Relaxed structures from a DFT study of the reaction Si-N + H2O → Si-OH + H-N of one molecule with one Si-N bond in amorphous Si2N2O

They can include metastable forms, forms that only their symmetry keeps from distorting, and reference structures, such as a clean host or a free molecule. Many lattices were held, and may come from another functional. Learned potentials proposed many of the starting structures, and made any amorphous part.

A cell of the film with the gas or its products, at a minimum along the reaction's path (2 H, 44 N, 23 O and 44 Si atoms), relaxed in r2SCAN+rVV10:
113
Lattice="11.0211 -0.1372 0.0608 -0.1372 10.9211 0.0347 0.0607 0.0347 10.7902" pbc="T T T"
Si 1.735 1.799 0.314
N 10.355 7.351 0.259
Si 2.325 8.045 0.436
N 6.657 2.082 0.505
Si 9.235 6.148 0.79
O 5.878 6.985 0.847
N 3.01 0.783 0.916
Si 5.652 3.511 0.926
N 9.749 4.43 0.982
N 3.144 6.595 0.982
Si 6.239 0.516 1.178
O 9.861 9.841 1.191
O 1.198 2.924 1.331
Si 10.672 8.464 1.489
N 1.37 8.783 1.6
H 8.935 0.598 1.808
H 8.976 2.159 1.911
Si 0.083 3.954 1.872
O 9.533 1.364 1.988
N 4.539 2.785 2.074
O 0.984 5.28 2.125
O 7.359 10.832 2.084
N 6.089 4.732 2.189
Si 6.588 6.404 2.202
N 8.288 6.776 2.164
O 5.1 0.174 2.271
Si 3.87 1.243 2.341
Si 2.455 5.904 2.433
O 0.763 0.713 2.816
N 10.54 7.884 3.064
Si 4.829 4.06 3.171
O 3.491 4.938 3.197
Si 1.214 8.395 3.277
N 10.474 3.076 3.355
O 6.028 7.162 3.564
Si 7.549 0.003 3.728
Si 10.531 1.301 3.719
N 2.053 6.979 3.731
Si 9.24 7.037 3.713
N 3.401 0.905 3.976
O 7.819 3.187 3.974
Si 1.734 0.468 4.141
O 9.294 5.463 4.106
Si 9.274 3.859 4.219
N 9.209 0.164 4.26
N 6.324 1.032 4.396
N 1.499 9.66 4.354
N 7.25 9.403 4.544
O 5.299 3.587 4.646
Si 5.983 8.283 4.767
Si 4.816 0.242 4.9
Si 6.619 2.651 4.936
N 4.622 9.388 4.956
N 0.664 1.427 5.101
N 9.181 7.9 5.307
Si 8.757 9.614 5.339
Si 1.84 6.442 5.374
O 9.62 3.531 5.747
O 2.626 5.076 5.757
N 0.19 6.282 5.955
Si 1.614 9.291 5.995
N 2.483 7.811 6.213
N 5.505 7.382 6.258
Si 4.108 8.363 6.274
N 4.901 0.676 6.594
N 6.938 2.754 6.617
Si 10.356 4.702 6.636
Si 10.35 7.545 6.56
O 2.342 10.62 6.57
Si 0.818 2.118 6.658
N 0.136 9.204 6.736
O 8.843 10.099 6.908
N 2.507 2.38 7.142
N 0.623 3.855 7.061
Si 2.321 4.12 7.062
N 8.813 5.134 7.406
Si 5.88 1.726 7.531
Si 3.637 10.724 7.566
Si 7.485 4.035 7.678
Si 10.273 10.255 7.723
N 10.844 1.044 7.783
N 4.065 9.128 7.803
N 6.095 5.062 7.914
Si 5.889 6.761 7.862
O 3.278 4.758 8.227
N 10.092 7.198 8.239
O 7.344 7.398 8.257
N 4.848 2.692 8.516
Si 8.628 6.438 8.549
O 6.808 0.922 8.596
Si 3.244 2.113 8.666
Si 4.794 4.359 8.797
N 3.429 0.454 9.03
Si 3.445 8.23 9.088
N 7.952 3.293 9.206
N 4.625 6.943 9.162
Si 10.523 1.745 9.335
N 10.393 9.586 9.321
Si -0.007 8.082 9.42
O 10.508 3.352 9.514
N 1.723 7.862 9.561
Si 7.592 1.736 9.769
O 2.452 2.762 9.914
N 9.091 0.945 10.023
Si 9.191 4.124 10.147
N 8.56 5.732 10.09
N 0.497 1.045 10.41
N 5.025 4.607 10.509
N 3.603 9.075 10.595
Si 3.822 10.738 10.588
Si 10.113 10.685 10.601
O 5.483 10.782 10.711
Si 4.706 6.298 10.829

A cell of the film with the gas or its products, at a minimum along the reaction's path (2 H, 44 N, 23 O and 44 Si atoms), relaxed in r2SCAN+rVV10:
113
Lattice="11.0211 -0.1372 0.0608 -0.1372 10.9211 0.0347 0.0607 0.0347 10.7902" pbc="T T T"
Si 4.613 6.249 0.045
N 10.361 7.461 0.249
Si 1.733 1.727 0.305
N 6.471 2.019 0.424
Si 2.299 8.023 0.441
Si 9.398 6.166 0.806
N 3.039 0.741 0.903
H 7.621 2.478 0.933
Si 5.537 3.502 0.907
O 5.849 6.932 0.878
O 8.582 2.987 0.962
N 10.252 4.694 0.986
N 3.092 6.557 1.005
Si 6.235 0.453 1.165
O 9.833 9.88 1.262
O 1.307 2.848 1.368
Si 10.683 8.523 1.51
N 1.389 8.82 1.614
H 9.137 2.862 1.786
Si 0.268 3.938 1.921
O 7.57 0.076 2.013
N 4.455 2.821 2.107
N 6.166 4.644 2.147
Si 6.646 6.342 2.181
N 8.339 6.735 2.155
O 5.111 0.176 2.283
Si 3.865 1.235 2.341
O 1.275 4.958 2.647
Si 2.584 5.91 2.557
O 0.752 0.682 2.867
N 10.247 2.837 3.1
N 10.569 7.869 3.062
Si 4.919 4.061 3.202
O 3.801 5.186 3.311
Si 1.233 8.404 3.286
O 6.117 7.095 3.573
Si 7.601 0.027 3.667
Si 9.277 6.991 3.691
N 2.096 7.031 3.768
Si 10.592 1.252 3.865
N 3.422 0.868 3.978
O 7.793 3.218 4.022
O 9.422 5.4 4.029
Si 9.281 3.806 4.144
N 9.246 0.177 4.233
Si 1.771 0.439 4.171
N 6.362 1.002 4.403
N 1.489 9.648 4.401
N 7.294 9.393 4.453
O 5.314 3.536 4.674
Si 6.041 8.248 4.745
Si 4.853 0.202 4.882
N 4.668 9.348 4.945
Si 6.632 2.612 4.97
N 0.716 1.451 5.137
N 9.188 7.854 5.3
Si 8.774 9.575 5.292
Si 1.846 6.432 5.392
O 9.78 3.5 5.632
O 2.603 5.04 5.749
N 0.199 6.257 5.972
Si 1.619 9.249 6.038
N 2.516 7.782 6.247
N 5.575 7.377 6.277
Si 4.155 8.333 6.277
N 4.886 0.653 6.568
N 6.957 2.706 6.638
Si 10.378 4.663 6.638
Si 10.333 7.498 6.591
O 2.325 10.594 6.606
Si 0.832 2.11 6.722
N 0.136 9.151 6.776
O 8.86 10.094 6.85
N 2.522 2.357 7.149
N 0.628 3.831 7.133
Si 2.322 4.1 7.072
N 8.836 5.054 7.406
Si 5.857 1.698 7.511
Si 3.649 10.692 7.563
Si 7.505 3.972 7.724
Si 10.261 10.231 7.727
N 10.842 1.019 7.805
N 4.093 9.104 7.804
N 6.107 5.018 7.917
Si 5.934 6.721 7.885
O 3.282 4.749 8.218
N 10.092 7.137 8.272
O 7.394 7.29 8.345
N 4.845 2.67 8.511
O 6.747 0.828 8.557
Si 8.674 6.303 8.636
Si 3.252 2.074 8.67
Si 4.791 4.341 8.783
N 3.462 0.417 9.036
Si 3.449 8.199 9.082
N 7.944 3.238 9.224
N 4.633 6.917 9.163
N 10.364 9.579 9.322
Si 10.477 1.697 9.367
Si -0.006 8.093 9.409
O 10.471 3.279 9.614
N 1.723 7.856 9.553
Si 7.548 1.669 9.682
O 2.416 2.698 9.895
N 9.026 0.863 9.993
N 8.617 5.614 10.202
Si 9.207 3.987 10.423
N 0.43 1.009 10.477
N 4.954 4.591 10.5
N 3.606 9.02 10.602
Si 10.035 10.649 10.63
Si 3.848 10.676 10.589
O 5.515 10.646 10.728

A cell of the film after the reaction (2 H, 44 N, 23 O and 44 Si atoms), relaxed in r2SCAN+rVV10:
113
Lattice="11.0211 -0.1372 0.0608 -0.1372 10.9211 0.0347 0.0607 0.0347 10.7902" pbc="T T T"
Si 1.742 1.832 0.268
N 10.319 7.393 0.263
Si 2.323 8.054 0.406
N 6.644 2.058 0.52
Si 9.209 6.173 0.774
O 5.898 6.988 0.793
N 2.995 0.795 0.872
Si 5.635 3.509 0.898
N 9.751 4.471 0.938
N 3.164 6.619 0.956
Si 6.252 0.442 1.159
O 9.896 9.911 1.222
O 1.22 2.971 1.276
Si 10.665 8.505 1.481
N 1.365 8.775 1.583
Si 0.097 4.003 1.802
N 4.489 2.817 2.02
O 0.993 5.333 2.046
O 7.3 10.585 1.977
N 6.058 4.741 2.156
Si 6.566 6.41 2.17
N 8.271 6.775 2.173
O 5.089 0.209 2.26
Si 3.858 1.268 2.293
H 8.61 2.062 2.328
Si 2.461 5.934 2.404
O 0.709 0.771 2.79
O 8.88 1.348 2.932
Si 4.803 4.063 3.142
N 10.5 8 3.085
O 3.477 4.965 3.19
N 10.486 3.107 3.255
Si 1.209 8.428 3.264
O 5.967 7.173 3.506
Si 7.749 0.025 3.551
H 9.769 10.044 3.592
Si 10.529 1.384 3.734
N 2.024 6.998 3.711
Si 9.24 7.06 3.703
N 3.407 0.944 3.936
O 7.785 3.463 4.015
O 9.519 5.505 4.007
Si 1.734 0.521 4.103
Si 9.324 3.93 4.157
N 6.481 1.039 4.332
N 1.485 9.713 4.324
N 9.342 10.645 4.319
N 7.255 9.395 4.487
O 5.267 3.531 4.602
Si 5.96 8.306 4.693
Si 4.902 0.268 4.815
Si 6.656 2.688 4.89
N 4.617 9.419 4.898
N 0.664 1.502 5.075
Si 1.844 6.465 5.36
N 9.115 7.773 5.369
Si 8.654 9.437 5.442
O 9.691 3.558 5.675
O 2.631 5.098 5.738
N 0.219 6.289 5.982
Si 1.588 9.332 5.968
N 5.487 7.406 6.205
N 2.47 7.856 6.173
Si 4.101 8.401 6.224
N 4.935 0.689 6.527
O 2.318 10.657 6.547
N 6.964 2.764 6.584
Si 10.375 4.706 6.629
Si 10.357 7.525 6.576
Si 0.819 2.139 6.658
N 0.099 9.221 6.705
Si 2.33 4.134 7.037
O 8.767 10.06 6.956
N 2.517 2.39 7.104
N 0.635 3.864 7.074
N 8.831 5.123 7.398
Si 5.905 1.731 7.491
Si 3.646 10.755 7.503
Si 7.484 4.043 7.656
Si 10.233 10.258 7.721
N 10.807 1.057 7.756
Si 5.876 6.778 7.805
N 4.055 9.154 7.758
N 6.096 5.079 7.865
O 3.29 4.767 8.197
N 10.078 7.216 8.248
O 7.338 7.407 8.196
N 4.864 2.703 8.466
Si 8.612 6.447 8.527
O 6.819 0.939 8.58
Si 3.262 2.129 8.624
Si 4.808 4.368 8.758
N 3.439 0.473 8.977
Si 3.433 8.25 9.045
N 4.619 6.965 9.118
N 7.915 3.315 9.206
Si 10.496 1.773 9.315
N 10.374 9.618 9.33
Si -0.027 8.109 9.425
O 10.477 3.381 9.475
N 1.701 7.868 9.541
Si 7.567 1.755 9.781
O 2.463 2.781 9.865
N 9.08 0.993 10.052
Si 9.165 4.152 10.125
N 8.526 5.761 10.074
N 0.478 1.092 10.397
N 5.032 4.615 10.466
N 3.579 9.096 10.55
Si 3.81 10.756 10.541
Si 10.09 10.731 10.616
O 5.46 10.782 10.675
Si 4.715 6.31 10.785
